Relaxed structures: Fm-3m LuS(100) on R-3m NaErS2(10-14)

9 cells of LuS(100) on 4 of NaErS2(10-14), with [01-1] along [4-40-1]; the film is strained by −0.7% and −2.3% in the plane and +0.4% along its normal. The learned potential PET-MAD placed the film on the substrate, for up to three pairs of terminations. DFT then relaxed up to 6 Å on each side of the interface, with the rest of the substrate held and the rest of the film rigid, and the same atoms of each slab alone.

The interface (28 Er, 45 Lu, 28 Na and 101 S atoms), relaxed in r2SCAN+rVV10:
202
Lattice="7.828 7.9543 0 -7.828 7.9543 0 0 0 44.8" pbc="T T F"
S -5.868 6.401 6.841
S -1.954 6.401 6.841
S 1.96 6.401 6.841
S 5.874 6.401 6.841
S -1.956 2.152 7.048
S 1.958 2.152 7.048
Na -3.911 4.329 6.968
Na 0.003 4.329 6.968
Na 3.917 4.329 6.968
S -1.956 10.106 7.048
S 1.958 10.106 7.048
Na 0.003 12.283 6.968
Er 0.001 0.222 7.135
Er -3.913 8.177 7.135
Er 0.001 8.177 7.135
Er 3.915 8.177 7.135
S 0 0.381 9.78
Er -1.957 2.307 9.781
Er 1.957 2.307 9.781
Na -5.872 6.241 9.773
Na -1.958 6.241 9.773
Na 1.956 6.241 9.773
Na 5.87 6.241 9.773
S -3.914 8.335 9.78
S 0 8.335 9.78
S 3.914 8.335 9.78
Er -1.957 10.262 9.781
Er 1.957 10.262 9.781
S -3.915 4.182 9.873
S -0.001 4.182 9.873
S 3.913 4.182 9.873
S -0.001 12.136 9.873
S -1.957 2.354 12.548
S 1.957 2.354 12.548
S -1.957 10.308 12.548
S 1.957 10.308 12.548
Na 0 0.251 12.627
Er -3.914 4.228 12.627
Er 0 4.228 12.627
Er 3.914 4.228 12.627
Na -3.914 8.205 12.627
Na 0 8.205 12.627
Na 3.914 8.205 12.627
Er 0 12.182 12.627
S -5.871 6.102 12.707
S -1.957 6.102 12.707
S 1.957 6.102 12.707
S 5.871 6.102 12.707
S -3.914 4.28 15.338
S 0 4.28 15.338
S 3.914 4.28 15.338
S 0 12.234 15.338
Na -1.957 2.177 15.417
Na 1.957 2.177 15.417
Er -5.871 6.154 15.417
Er -1.957 6.154 15.417
Er 1.957 6.154 15.417
Er 5.871 6.154 15.417
Na -1.957 10.131 15.417
Na 1.957 10.131 15.417
S 0 0.073 15.496
S -3.914 8.028 15.496
S 0 8.028 15.496
S 3.914 8.028 15.496
S -5.871 6.206 18.127
S -1.957 6.206 18.127
S 1.957 6.206 18.127
S 5.871 6.206 18.127
Er 0 0.125 18.206
Na -3.914 4.103 18.206
Na 0 4.103 18.206
Na 3.914 4.103 18.206
Er -3.914 8.08 18.206
Er 0 8.08 18.206
Er 3.914 8.08 18.206
Na 0 12.057 18.206
S -1.957 1.999 18.285
S 1.957 1.999 18.285
S -1.957 9.954 18.285
S 1.957 9.954 18.285
S 0.003 0.163 20.937
S -3.921 8.121 20.93
S 0.003 8.143 20.907
S 3.909 8.14 20.91
Er -1.973 2.042 21.011
Er 1.958 2.04 21.008
Na -5.868 6.037 20.992
Na -1.908 6.04 21.04
Na 1.946 6.023 20.964
Na 5.824 6.042 21.036
Er -1.942 9.999 21.012
Er 1.95 10.003 21.012
S -0.005 3.887 21.064
S -3.911 11.86 21.058
S -0.007 11.922 21.112
S 3.915 11.914 21.089
S -1.985 2.111 23.735
Er -3.887 4.034 23.713
Er 0.012 3.999 23.72
Er 3.884 4.008 23.7
S 1.938 5.811 23.699
Na -3.913 7.902 23.693
Na 3.89 7.935 23.739
S -1.953 10.065 23.71
S 1.958 10.094 23.698
Er -0.028 11.986 23.749
Na -0.003 15.849 23.688
S 1.964 2.132 23.849
Na 0.013 7.946 23.755
S -1.853 5.831 23.976
S -2.082 13.785 24.096
S 1.971 13.778 24.15
S -0.497 3.114 26.781
S -0.5 8.382 26.825
S 4.699 8.382 26.844
S -3.13 11.052 26.824
S -5.725 8.365 26.908
S 2.106 11.028 26.944
Lu 2.094 13.677 26.915
Lu 2.095 3.04 27.037
S -3.151 5.735 26.98
S 2.107 5.73 26.967
Lu -0.557 5.764 27.044
Lu 4.768 5.755 26.97
S -0.478 13.694 26.989
Lu 2.096 8.397 27.143
Lu -3.096 8.409 27.192
Lu 7.301 8.417 27.206
Lu -0.524 10.996 27.177
Lu 4.738 10.997 27.157
Lu -0.506 3.091 29.574
Lu -3.107 5.75 29.647
Lu 2.1 5.744 29.633
Lu -5.728 8.412 29.622
Lu -0.514 8.398 29.604
Lu 4.716 8.404 29.607
Lu -3.124 11.041 29.589
Lu 2.103 11.03 29.631
S 2.1 3.105 29.669
S -0.501 5.742 29.675
S 4.705 5.744 29.654
S -3.125 8.393 29.734
S 2.102 8.383 29.71
S 7.325 8.394 29.739
S -0.505 11.062 29.727
S 4.706 11.063 29.721
Lu -0.516 13.703 29.65
S 2.102 13.699 29.655
S -0.507 3.097 32.336
Lu 2.102 3.097 32.336
S -3.116 5.748 32.336
Lu -0.507 5.748 32.336
S 2.102 5.748 32.336
Lu 4.712 5.748 32.336
S -5.726 8.4 32.336
Lu -3.116 8.4 32.336
S -0.507 8.4 32.336
Lu 2.102 8.4 32.336
S 4.712 8.4 32.336
Lu 7.321 8.4 32.336
S -3.116 11.051 32.336
Lu -0.507 11.051 32.336
S 2.102 11.051 32.336
Lu 4.712 11.051 32.336
S -0.507 13.703 32.336
Lu 2.102 13.703 32.336
Lu -0.507 3.096 35.044
S 2.101 3.096 34.972
Lu -3.117 5.747 35.044
S -0.508 5.748 34.972
Lu 2.102 5.747 35.044
S 4.711 5.748 34.972
Lu -5.726 8.399 35.044
S -3.117 8.399 34.972
Lu -0.507 8.399 35.044
S 2.101 8.399 34.972
Lu 4.711 8.399 35.044
S 7.32 8.399 34.972
Lu -3.117 11.05 35.044
S -0.508 11.051 34.972
Lu 2.102 11.05 35.044
S 4.711 11.051 34.972
Lu -0.507 13.701 35.044
S 2.101 13.702 34.972
Lu 2.102 3.095 37.538
Lu -0.507 5.747 37.538
Lu 4.712 5.747 37.538
Lu -3.116 8.398 37.538
Lu 2.102 8.398 37.538
Lu 7.321 8.398 37.538
Lu -0.507 11.049 37.538
Lu 4.712 11.049 37.538
Lu 2.102 13.701 37.538
S -0.506 3.096 37.887
S -3.116 5.747 37.887
S 2.103 5.747 37.887
S -5.725 8.399 37.887
S -0.506 8.399 37.887
S 4.712 8.399 37.887
S -3.116 11.05 37.887
S 2.103 11.05 37.887
S -0.506 13.701 37.887

The strained slab of Fm-3m LuS(100) alone (45 Lu and 45 S atoms), relaxed in r2SCAN+rVV10:
90
Lattice="7.828 7.9543 0 -7.828 7.9543 0 0 0 25.6" pbc="T T F"
S -0.514 3.094 7.245
S -3.123 5.746 7.245
S 2.095 5.746 7.245
S -5.733 8.397 7.245
S -0.514 8.397 7.245
S 4.705 8.397 7.245
S -3.123 11.049 7.245
S 2.095 11.049 7.245
S -0.514 13.7 7.245
Lu 2.095 3.094 7.658
Lu -0.514 5.746 7.658
Lu 4.705 5.746 7.658
Lu -3.123 8.397 7.658
Lu 2.095 8.397 7.658
Lu 7.314 8.397 7.658
Lu -0.514 11.049 7.658
Lu 4.705 11.049 7.658
Lu 2.095 13.7 7.658
Lu -0.514 3.094 10.039
Lu -3.123 5.746 10.039
Lu 2.096 5.746 10.039
Lu -5.732 8.397 10.039
Lu -0.514 8.397 10.039
Lu 4.705 8.397 10.039
Lu -3.123 11.049 10.039
Lu 2.096 11.049 10.039
Lu -0.514 13.7 10.039
S 2.095 3.094 10.203
S -0.514 5.746 10.203
S 4.705 5.746 10.203
S -3.123 8.397 10.203
S 2.095 8.397 10.203
S 7.314 8.397 10.203
S -0.514 11.049 10.203
S 4.705 11.049 10.203
S 2.095 13.7 10.203
S -0.514 3.095 12.802
Lu 2.096 3.095 12.802
S -3.123 5.746 12.802
Lu -0.513 5.746 12.802
S 2.096 5.746 12.802
Lu 4.705 5.746 12.802
S -5.732 8.398 12.802
Lu -3.123 8.398 12.802
S -0.513 8.398 12.802
Lu 2.096 8.398 12.802
S 4.705 8.398 12.802
Lu 7.314 8.398 12.802
S -3.123 11.049 12.802
Lu -0.513 11.049 12.802
S 2.096 11.049 12.802
Lu 4.705 11.049 12.802
S -0.513 13.701 12.802
Lu 2.096 13.701 12.802
S 2.095 3.095 15.439
S -0.515 5.746 15.439
S 4.704 5.746 15.439
S -3.124 8.398 15.439
S 2.095 8.398 15.439
S 7.314 8.398 15.439
S -0.515 11.049 15.439
S 4.704 11.049 15.439
S 2.095 13.7 15.439
Lu -0.514 3.094 15.511
Lu -3.123 5.745 15.511
Lu 2.095 5.745 15.511
Lu -5.733 8.397 15.511
Lu -0.514 8.397 15.511
Lu 4.705 8.397 15.511
Lu -3.123 11.048 15.511
Lu 2.095 11.048 15.511
Lu -0.514 13.7 15.511
Lu 2.096 3.093 18.005
Lu -0.513 5.745 18.005
Lu 4.705 5.745 18.005
Lu -3.123 8.396 18.005
Lu 2.096 8.396 18.005
Lu 7.315 8.396 18.005
Lu -0.513 11.048 18.005
Lu 4.705 11.048 18.005
Lu 2.096 13.699 18.005
S -0.513 3.094 18.354
S -3.122 5.745 18.354
S 2.096 5.745 18.354
S -5.732 8.397 18.354
S -0.513 8.397 18.354
S 4.706 8.397 18.354
S -3.122 11.048 18.354
S 2.096 11.048 18.354
S -0.513 13.7 18.354
